Relaxed structures: P4/nmm AcOCl(001) on P63/mmc MoTe2(0001)

3 cells of AcOCl(001) on 5 of MoTe2(0001), with [110] along [1-100]; the film is strained by +2.4% and −1.4% in the plane and −0.1% along its normal. The learned potential PET-MAD placed the film on the substrate, for up to three pairs of terminations. DFT then relaxed up to 6 Å on each side of the interface, with the rest of the substrate held and the rest of the film rigid, and the same atoms of each slab alone.

The interface (18 Ac, 18 Cl, 20 Mo, 18 O and 40 Te atoms), relaxed in r2SCAN+rVV10:
114
Lattice="0 6.1415 0 -8.8645 -3.0708 0 0 0 60.48" pbc="T T F"
Te -7.097 -2.047 6.83
Te -5.324 1.024 6.83
Te -1.778 1.024 6.83
Te -3.551 4.094 6.83
Te -0.005 4.094 6.83
Mo -5.326 -1.023 8.62
Mo -7.099 2.048 8.62
Mo -3.553 2.048 8.62
Mo -0.007 2.048 8.62
Mo -1.78 5.119 8.62
Te -7.098 -2.047 10.414
Te -5.325 1.024 10.414
Te -1.779 1.024 10.414
Te -3.552 4.094 10.414
Te -0.006 4.094 10.414
Te -5.319 -1.024 13.891
Te -7.092 2.047 13.891
Te -3.546 2.047 13.891
Te 0 2.047 13.891
Te -1.773 5.118 13.891
Mo -7.092 -2.047 15.687
Mo -5.319 1.024 15.687
Mo -1.773 1.024 15.687
Mo -3.546 4.094 15.687
Mo 0 4.094 15.687
Te -5.319 -1.024 17.482
Te -7.092 2.047 17.482
Te -3.546 2.047 17.482
Te 0 2.047 17.482
Te -1.773 5.118 17.482
Te -7.092 -2.047 21.011
Te -5.319 1.024 21.011
Te -1.773 1.024 21.011
Te -3.546 4.094 21.011
Te 0 4.094 21.011
Mo -5.319 -1.024 22.806
Mo -7.092 2.047 22.806
Mo -3.546 2.047 22.806
Mo 0 2.047 22.806
Mo -1.773 5.118 22.806
Te -7.092 -2.047 24.602
Te -5.319 1.024 24.602
Te -1.773 1.024 24.602
Te -3.546 4.094 24.602
Te 0 4.094 24.602
Te -5.314 -1.017 28.089
Te -3.547 2.049 28.094
Te -7.089 2.059 28.085
Te -0.004 2.059 28.085
Te -1.78 5.125 28.088
Mo -7.092 -2.031 29.875
Mo -5.324 1.027 29.886
Mo -1.772 1.028 29.885
Mo -3.547 4.094 29.889
Mo -0.002 4.113 29.873
Te -8.862 -0.996 31.665
Te -5.319 -1.025 31.677
Te -3.548 2.035 31.678
Te -7.097 2.072 31.667
Te -1.775 5.12 31.675
Cl -6.41 0.54 34.976
Cl -0.505 0.525 34.974
Cl -3.459 3.689 34.974
Ac -3.457 0.556 36.32
Ac -6.411 3.637 36.322
Ac -0.503 3.638 36.322
O -7.891 -0.973 37.574
O -4.935 -0.971 37.582
O -7.89 2.098 37.577
O -4.936 2.1 37.57
O -1.98 2.1 37.569
O -1.981 5.17 37.582
Ac -6.411 0.565 38.831
Ac -0.502 0.565 38.831
Ac -3.457 3.633 38.831
Cl -3.458 0.567 40.161
Cl -6.412 3.637 40.161
Cl -0.503 3.637 40.161
Cl -6.412 0.566 42.023
Cl -0.502 0.566 42.023
Cl -3.457 3.636 42.023
Ac -3.46 0.567 43.371
Ac -6.415 3.637 43.371
Ac -0.505 3.637 43.371
O -7.893 -0.969 44.633
O -4.936 -0.969 44.631
O -7.891 2.101 44.631
O -4.938 2.102 44.633
O -1.981 2.101 44.631
O -1.983 5.173 44.633
Ac -6.414 0.567 45.892
Ac -0.504 0.567 45.892
Ac -3.459 3.637 45.892
Cl -3.458 0.567 47.241
Cl -6.412 3.637 47.241
Cl -0.503 3.637 47.241
Cl -6.412 0.566 49.102
Cl -0.502 0.566 49.102
Cl -3.457 3.636 49.102
Ac -3.459 0.57 50.41
Ac -6.414 3.641 50.41
Ac -0.504 3.641 50.41
O -7.887 -0.966 51.662
O -4.931 -0.964 51.659
O -7.886 2.106 51.659
O -4.932 2.105 51.662
O -1.976 2.106 51.659
O -1.977 5.176 51.662
Ac -6.414 0.573 52.902
Ac -0.504 0.573 52.902
Ac -3.459 3.644 52.902
Cl -3.463 0.574 54.258
Cl -6.417 3.644 54.258
Cl -0.508 3.645 54.258

The strained slab of P4/nmm AcOCl(001) alone (18 Ac, 18 Cl and 18 O atoms), relaxed in r2SCAN+rVV10:
54
Lattice="0 6.1415 0 -8.8645 -3.0708 0 0 0 33.6" pbc="T T F"
Cl -6.406 0.591 7.095
Cl -0.497 0.59 7.095
Cl -3.452 3.662 7.095
Ac -3.452 0.592 8.482
Ac -6.407 3.663 8.482
Ac -0.497 3.664 8.482
O -7.884 -0.944 9.737
O -4.929 -0.944 9.737
O -7.884 2.127 9.737
O -4.929 2.127 9.737
O -1.974 2.127 9.737
O -1.974 5.198 9.737
Ac -6.407 0.591 10.995
Ac -0.497 0.592 10.995
Ac -3.452 3.662 10.995
Cl -3.452 0.59 12.33
Cl -6.407 3.661 12.33
Cl -0.497 3.661 12.33
Cl -6.406 0.589 14.191
Cl -0.497 0.589 14.191
Cl -3.451 3.66 14.191
Ac -3.454 0.59 15.54
Ac -6.409 3.661 15.54
Ac -0.499 3.661 15.54
O -7.887 -0.945 16.801
O -4.93 -0.946 16.799
O -7.885 2.125 16.799
O -4.932 2.126 16.801
O -1.976 2.125 16.799
O -1.978 5.196 16.801
Ac -6.408 0.59 18.06
Ac -0.499 0.59 18.06
Ac -3.453 3.661 18.06
Cl -3.452 0.59 19.409
Cl -6.407 3.661 19.409
Cl -0.497 3.661 19.409
Cl -6.406 0.589 21.27
Cl -0.497 0.589 21.27
Cl -3.451 3.66 21.27
Ac -3.454 0.594 22.578
Ac -6.408 3.664 22.578
Ac -0.499 3.664 22.578
O -7.881 -0.942 23.83
O -4.926 -0.941 23.827
O -7.88 2.13 23.827
O -4.926 2.128 23.83
O -1.971 2.13 23.827
O -1.971 5.199 23.83
Ac -6.408 0.597 25.07
Ac -0.498 0.597 25.07
Ac -3.453 3.667 25.07
Cl -3.457 0.597 26.427
Cl -6.412 3.668 26.427
Cl -0.502 3.668 26.427
